Relaxed surfaces of BeSiN2 (Pna21)

Miller indices refer to the conventional cell with roughly a = 5.0 Å, b = 5.7 Å, c = 4.7 Å. A slab's termination, or an adsorbate's site, needn't be the most stable one. Unless it was free, the lattice is the bulk crystal's, which may come from another functional.

A (010) slab (8 Be, 16 N and 8 Si atoms), relaxed in r2SCAN:
32
Lattice="4.6729 0 0 0 4.9707 0 0 0 23.8029" pbc="T T F"
N 1.681 2.886 6.861
N 4.047 4.53 6.932
Be 0.114 3.033 7.063
Si 2.412 4.316 7.112
Be 2.32 2.055 8.223
N 1.732 0.421 8.262
Si 4.655 0.444 8.274
N 4.095 2.078 8.317
N 4.11 4.573 9.728
N 1.74 2.894 9.768
Si 4.665 2.924 9.751
Be 2.335 4.568 9.776
N 1.768 0.435 11.199
Be 4.666 0.427 11.181
Si 2.328 2.078 11.178
N 4.077 2.107 11.166
N 1.768 2.92 12.604
Be 4.666 2.913 12.622
Si 2.328 4.563 12.624
N 4.077 4.592 12.636
N 1.74 0.408 14.035
Be 2.335 2.083 14.027
Si 4.665 0.439 14.052
N 4.11 2.088 14.075
N 1.732 2.907 15.541
Si 4.655 2.929 15.529
N 4.095 4.564 15.486
Be 2.32 4.54 15.58
Be 0.114 0.548 16.74
Si 2.412 1.83 16.691
N 1.681 0.401 16.942
N 4.047 2.044 16.871

A (100) slab (12 Be, 24 N and 12 Si atoms), relaxed in r2SCAN:
48
Lattice="4.6729 0 0 0 5.7413 0 0 0 26.9926" pbc="T T F"
N 4.035 2.183 6.9
N 4.062 5.037 6.923
Be 2.488 2.165 7.111
Si 2.442 5.028 7.127
N 1.708 0.728 7.579
Si 4.619 0.796 7.591
Be 4.641 3.547 7.555
N 1.739 3.596 7.694
N 4.115 0.719 9.33
Be 2.367 0.719 9.416
Si 2.338 3.577 9.382
N 4.068 3.577 9.414
Si 4.65 2.137 10.174
N 1.736 2.152 10.153
N 1.768 5.008 10.185
Be 4.658 5.025 10.161
N 4.105 2.123 11.832
Si 2.333 5.018 11.836
Be 2.336 2.142 11.852
N 4.079 5.035 11.868
N 1.743 0.694 12.648
Si 4.665 0.71 12.678
N 1.769 3.598 12.669
Be 4.666 3.581 12.658
Be 2.33 0.71 14.335
N 4.105 0.727 14.324
Si 2.329 3.581 14.315
N 4.079 3.564 14.344
N 1.742 2.164 15.125
Be 4.672 5.013 15.141
Si 4.67 2.147 15.156
N 1.769 4.993 15.161
N 4.104 2.137 16.807
Be 2.322 2.154 16.831
Si 2.314 5.008 16.818
N 4.073 5.023 16.839
Si 0.002 0.706 17.61
N 1.731 0.706 17.579
Be 0.031 3.589 17.576
N 1.779 3.59 17.663
N 4.076 0.725 19.298
Be 2.305 0.676 19.437
N 4.044 3.599 19.414
Si 2.283 3.667 19.402
Si 0.105 2.157 19.866
Be 0.151 5.036 19.881
N 1.726 2.167 20.069
N 1.698 5.054 20.093

A (120) slab (20 Be, 40 N and 20 Si atoms), relaxed in r2SCAN:
80
Lattice="4.6729 0 0 0 11.4802 0 0 0 24.542" pbc="T T F"
N 1.761 10.048 6.842
N 1.704 1.44 6.897
N 1.727 7.147 6.913
N 1.696 4.29 6.958
Be 0.155 1.453 7.113
Si 0.17 10.088 7.09
Be 0.11 4.275 7.152
Si 0.114 7.181 7.155
Be 2.334 0.042 7.43
N 4.039 8.631 7.516
Be 2.325 8.65 7.49
Si 2.29 2.811 7.622
N 4.047 5.744 7.618
N 4.086 0.005 7.688
N 4.066 2.883 7.72
Si 2.292 5.695 7.65
N 1.776 5.761 9.35
Si 4.664 0.025 9.388
Si 0.005 2.872 9.377
N 1.747 2.87 9.355
Be 0.023 5.72 9.44
N 1.741 8.609 9.403
N 1.712 11.462 9.429
Be 0.029 8.631 9.512
Be 2.306 1.444 10.174
N 4.083 1.445 10.177
Be 2.321 4.286 10.183
N 4.106 4.295 10.202
Si 2.319 7.172 10.185
N 4.081 7.187 10.209
Si 2.301 10.051 10.185
N 4.059 10.068 10.178
N 1.74 7.16 11.832
N 1.756 1.434 11.891
Be 4.662 1.437 11.858
N 1.736 4.279 11.866
Si 4.662 4.307 11.863
Si 4.663 7.176 11.874
Be 4.665 10.046 11.864
N 1.767 10.051 11.859
N 4.077 0.011 12.71
Si 2.325 2.864 12.679
N 4.072 2.892 12.676
Be 2.325 5.734 12.684
N 4.092 5.737 12.651
Be 2.328 8.605 12.678
N 4.103 8.6 12.683
Si 2.327 11.475 12.668
N 1.769 2.875 14.34
N 1.744 11.463 14.333
Be 4.658 2.885 14.359
N 1.746 5.726 14.365
Be 4.642 5.727 14.368
N 1.723 8.582 14.364
Si 4.638 8.6 14.357
Si 4.655 11.479 14.357
Be 2.365 10.02 15.03
Be 2.36 1.45 15.102
N 4.048 7.189 15.113
N 4.078 10.042 15.139
N 4.112 1.41 15.192
Si 2.341 4.299 15.165
N 4.083 4.3 15.187
Si 2.327 7.146 15.154
N 1.729 4.288 16.822
N 1.71 1.427 16.924
Si 4.629 1.476 16.892
Si 4.626 4.359 16.92
N 1.75 7.165 16.854
N 1.702 10.02 17.026
Be 4.671 7.129 17.112
Be 4.661 10 17.052
Be 2.446 2.895 17.39
Be 2.491 5.718 17.429
Si 2.45 11.47 17.387
Si 2.507 8.563 17.452
N 4.063 0.024 17.629
N 4.033 2.88 17.584
N 4.041 5.731 17.645
N 4.097 8.603 17.7

A (110) slab (12 Be, 24 N and 12 Si atoms), relaxed in r2SCAN with the first 20 atoms held:
48
Lattice="4.6729 0 0 0 7.5941 0 0 0 24.3743" pbc="T T F"
Be 2.334 6.237 9.994
N 4.107 6.219 9.998
N 1.771 2.973 10.635
Be 4.67 2.98 10.618
Si 2.332 1.349 10.925
N 4.082 1.356 10.958
N 1.745 5.668 11.552
Si 4.669 5.7 11.564
Si 2.332 4.061 11.864
N 4.082 4.093 11.876
N 1.745 0.81 12.47
Si 4.669 0.817 12.504
Be 2.334 6.781 12.811
N 4.107 6.787 12.794
N 1.771 3.542 13.43
Be 4.67 3.524 13.435
Be 2.334 1.896 13.752
N 4.107 1.878 13.756
N 1.771 6.227 14.393
Be 4.67 6.234 14.376
N 1.658 7.308 6.882
Be 0.067 7.238 7.075
Si 2.335 5.77 7.182
N 4.022 5.788 7.241
N 1.703 2.423 7.833
Si 2.274 0.816 8.026
N 4.018 0.874 7.965
Si 0.085 2.368 8.068
N 1.713 5.123 8.687
Si 4.647 5.179 8.715
Be 2.294 3.532 9.044
N 4.046 3.559 8.993
N 1.776 0.291 9.641
Be 0.025 0.225 9.783
Si 2.341 4.62 14.699
N 4.09 4.605 14.679
N 1.737 1.332 15.309
Si 4.66 1.364 15.371
N 4.073 7.356 15.623
Si 2.325 7.316 15.703
N 1.729 4.022 16.235
Be 2.437 2.513 16.287
Si 4.639 4.045 16.327
N 4.033 2.458 16.487
Be 0.105 6.553 17.004
N 1.694 6.691 17.121
Be 2.437 5.275 17.299
N 4.024 5.187 17.388

A (320) slab (32 Be, 64 N and 32 Si atoms), relaxed in r2SCAN with the first 48 atoms held:
128
Lattice="4.6729 0 0 0 19.8871 0 0 0 25.218" pbc="T T F"
N 1.745 14.502 11.146
Si 2.332 2.894 11.165
N 4.082 2.894 11.199
N 1.771 4.543 11.188
Be 4.67 4.553 11.172
Be 2.334 7.869 11.175
N 4.107 7.851 11.176
N 1.771 9.546 11.17
Be 4.67 9.527 11.171
Be 2.334 12.843 11.173
N 4.107 12.853 11.158
Si 4.669 14.503 11.18
Si 2.332 17.809 11.165
N 4.082 17.838 11.183
N 1.745 19.446 11.163
Si 4.669 19.475 11.18
Be 2.334 0.414 12.608
N 4.107 0.424 12.593
N 1.745 2.073 12.581
Si 4.669 2.073 12.615
Si 2.332 5.379 12.6
N 4.082 5.408 12.618
N 1.745 7.016 12.598
Si 4.669 7.045 12.615
Si 2.332 10.351 12.6
N 4.082 10.352 12.634
N 1.771 12 12.623
Be 4.67 12.01 12.607
Be 2.334 15.326 12.61
N 4.107 15.308 12.611
N 1.771 17.003 12.605
Be 4.67 16.985 12.606
Be 2.334 2.897 14.045
N 4.107 2.878 14.046
N 1.771 4.573 14.04
Be 4.67 4.555 14.041
Be 2.334 7.871 14.043
N 4.107 7.881 14.028
N 1.745 9.53 14.016
Si 2.332 12.836 14.035
N 1.745 14.473 14.033
Si 2.332 17.808 14.035
Be 4.67 19.468 14.042
Si 4.669 9.53 14.05
N 4.082 12.866 14.053
Si 4.669 14.503 14.05
N 4.082 17.809 14.069
N 1.771 19.458 14.058
N 4.03 0.435 6.935
N 1.663 2.004 6.904
Si 2.399 0.511 7.102
Be 0.066 1.878 7.085
N 4.017 2.979 8.143
Si 2.277 2.915 8.22
N 1.694 19.357 8.195
N 1.703 4.525 8.319
N 4.039 12.88 8.31
N 1.698 14.505 8.326
N 4.017 17.77 8.329
Si 4.611 19.286 8.253
N 4.038 7.926 8.362
N 1.659 9.518 8.36
Si 0.085 4.417 8.545
Si 2.402 8.07 8.54
Be 2.467 13.105 8.452
Be 0.119 14.321 8.457
Be 2.462 17.832 8.528
Be 0.053 9.465 8.551
Si 4.636 12.096 9.634
Si 2.314 15.305 9.641
Be 4.661 16.926 9.618
N 4.126 0.4 9.714
N 1.784 2.096 9.707
Be 2.304 5.371 9.722
N 4.052 5.416 9.681
N 1.711 6.993 9.654
Si 4.641 7.066 9.727
Si 2.312 10.438 9.719
N 4.056 10.388 9.734
N 1.718 12.008 9.721
Be 2.371 0.401 9.8
Be 0.034 1.965 9.828
N 4.066 15.329 9.781
N 1.75 16.984 9.766
Be 0.019 11.956 15.383
Be 2.342 15.351 15.379
Si 0.007 16.988 15.439
Si 2.313 0.402 15.547
N 4.073 0.43 15.484
N 1.734 2.041 15.465
Si 4.657 2.091 15.526
Si 2.34 5.391 15.489
N 4.089 5.361 15.469
Be 0.002 6.984 15.49
N 1.776 7.046 15.468
Be 2.334 10.301 15.476
N 4.112 10.339 15.491
N 1.771 12.056 15.498
N 4.1 15.334 15.496
N 1.746 16.947 15.461
Be 0.152 19.413 16.649
Be 2.434 3.04 16.654
N 4.028 2.914 16.842
N 1.723 4.517 16.877
N 4.056 7.865 16.924
Si 4.653 9.433 16.936
N 1.723 9.485 16.915
Be 4.662 14.481 16.928
N 4.084 17.837 16.923
Be 2.326 17.999 16.946
N 1.704 19.447 16.868
Si 4.626 4.524 17.019
Si 2.304 7.78 17.007
Si 2.306 12.822 16.953
N 4.043 12.908 17.039
N 1.722 14.471 17.009
Be 2.392 10.41 18.099
Si 0.068 11.802 18.113
Si 2.415 15.537 18.091
Si 0.084 16.898 18.134
Be 2.463 5.559 18.196
Be 0.129 6.772 18.178
N 4.033 5.383 18.307
N 1.701 6.99 18.322
N 3.998 10.354 18.288
N 1.702 11.941 18.301
N 4.034 15.418 18.398
N 1.701 16.991 18.418

A (210) slab (20 Be, 40 N and 20 Si atoms), relaxed in r2SCAN with the first 32 atoms held:
80
Lattice="4.6729 0 0 0 12.5124 0 0 0 24.7599" pbc="T T F"
Be 2.334 4.773 10.291
N 4.107 4.754 10.29
N 1.771 6.439 10.478
Be 4.67 6.42 10.477
N 4.107 9.726 10.846
Be 2.334 9.714 10.86
N 1.745 11.365 11.023
Si 4.669 11.362 11.057
Si 2.332 2.135 11.422
N 4.082 2.162 11.442
N 1.745 3.762 11.607
Si 4.669 3.789 11.627
Si 2.332 7.075 11.992
N 4.082 7.071 12.026
N 1.771 8.711 12.203
Be 4.67 8.722 12.189
Be 2.334 12.016 12.572
N 4.107 11.998 12.571
N 1.771 1.17 12.759
Be 4.67 1.151 12.758
Be 2.334 4.445 13.141
N 4.107 4.457 13.127
N 1.745 6.096 13.304
Si 4.669 6.093 13.338
Si 2.332 9.379 13.702
N 4.082 9.406 13.723
N 1.745 11.005 13.887
Si 4.669 11.032 13.908
Si 2.332 1.806 14.272
N 4.082 1.802 14.307
N 1.771 3.442 14.484
Be 4.67 3.453 14.47
Si 2.362 0.148 6.909
N 4.036 0.165 6.857
N 1.709 1.736 7.052
Si 0.09 1.563 7.319
N 4.04 5.16 7.509
Si 2.403 5.261 7.69
N 1.665 6.734 7.684
Be 0.058 6.637 7.874
N 4.029 10.051 8.028
Be 4.656 11.534 8.11
N 1.745 11.671 8.185
Be 2.475 10.133 8.26
Be 2.323 2.444 8.548
N 4.059 2.507 8.515
N 1.711 4.072 8.666
Si 4.639 4.117 8.758
N 4.057 7.447 9.142
Si 2.31 7.459 9.148
N 1.718 9.052 9.304
Si 4.63 9.123 9.273
Si 2.336 12.343 9.73
N 4.078 12.371 9.745
N 1.759 1.475 9.899
Be 0.003 1.437 10.006
N 4.116 6.724 14.848
Be 2.336 6.762 14.866
Be 0.033 8.378 14.981
N 1.79 8.411 15.047
N 4.09 11.691 15.395
Be 2.326 11.706 15.538
N 1.732 0.818 15.569
Si 4.658 0.812 15.686
N 4.062 4.13 16.019
Si 2.31 4.057 16.071
N 1.729 5.724 16.19
Si 4.655 5.717 16.215
Be 0.13 10.66 16.518
Si 2.284 9.197 16.62
N 4.043 9.145 16.671
N 1.69 10.733 16.707
Be 2.433 1.643 16.976
N 4.025 1.507 17.068
Be 0.107 2.929 17.107
N 1.692 3.054 17.251
Be 2.405 6.599 17.443
N 4.01 6.477 17.633
Si 0.076 7.961 17.632
N 1.708 8.045 17.808

A (110) slab (24 Be, 48 N and 24 Si atoms), relaxed in r2SCAN:
96
Lattice="4.6729 0 0 0 15.1883 0 0 0 25.3199" pbc="T T F"
N 1.695 0.259 6.883
Be 0.127 0.094 7.017
N 4.034 13.87 7.18
Be 2.461 14.101 7.279
N 1.685 2.959 7.854
N 1.67 10.566 7.864
Si 2.286 1.335 7.989
Be 0.101 2.849 8.031
N 4.053 1.388 8.13
Be 0.062 10.538 8.064
N 4.045 9.006 8.175
Si 2.409 9.172 8.325
Si 4.64 13.336 8.619
N 1.721 13.277 8.719
N 1.725 5.658 8.81
Si 2.289 4.021 8.982
N 4.039 4.087 8.973
Si 2.317 11.729 9.008
N 4.062 11.689 9.039
Si 0.109 5.573 9.053
N 1.72 8.347 9.629
N 1.749 0.826 9.664
Si 4.672 0.791 9.663
Si 4.651 8.397 9.67
Be 2.319 6.748 9.98
N 4.068 6.788 9.968
Be 2.334 14.409 9.968
N 4.109 14.364 9.984
N 1.777 3.55 10.617
N 1.778 11.14 10.608
Be 0 11.16 10.612
Be 0.029 3.449 10.692
Be 2.329 1.861 10.911
N 4.111 1.876 10.938
N 4.112 9.451 10.939
Be 2.35 9.545 10.977
Be 4.67 13.851 11.53
Be 0.015 6.214 11.64
N 1.771 6.229 11.593
N 1.769 13.825 11.587
Si 2.336 4.58 11.874
N 4.093 4.613 11.903
Si 2.337 12.225 11.85
N 4.085 12.192 11.896
N 1.744 1.332 12.503
Si 4.67 1.348 12.507
N 1.754 8.922 12.489
Si 0.002 8.958 12.506
Si 2.339 7.31 12.814
N 4.09 7.346 12.831
Si 2.333 14.92 12.812
N 4.081 14.936 12.817
N 1.749 4.076 13.424
Si 0 11.687 13.446
N 1.757 11.655 13.417
Si 0.001 4.043 13.47
N 4.105 2.443 13.733
N 4.108 10.039 13.727
Be 2.351 10.054 13.68
Be 2.334 2.417 13.79
Be 0.013 6.723 14.343
N 1.775 6.817 14.381
N 1.774 14.392 14.382
Be 4.665 14.406 14.409
Be 2.365 12.819 14.628
Be 2.337 5.107 14.708
N 4.115 5.128 14.712
N 4.113 12.718 14.703
N 1.773 1.904 15.336
Be 4.656 9.519 15.34
Be 4.67 1.859 15.352
N 1.731 9.48 15.352
Si 2.335 0.288 15.657
N 4.085 0.253 15.656
Si 2.315 7.871 15.65
N 4.056 7.92 15.691
Si 4.653 4.538 16.312
N 1.726 4.579 16.281
Si 2.446 10.695 16.267
N 1.703 12.181 16.347
Si 4.626 12.247 16.338
N 4.062 10.609 16.51
N 4.057 2.99 16.601
Si 2.304 2.931 16.701
Si 0.073 7.095 16.995
N 1.708 7.262 17.144
N 1.716 14.88 17.19
Be 2.399 5.73 17.256
Be 2.437 13.419 17.289
Si 4.623 14.933 17.331
N 4.006 5.702 17.456
N 4.022 13.309 17.466
Be 0.124 2.167 18.041
N 1.697 2.398 18.14
Be 2.463 0.985 18.303
N 4.031 0.82 18.437
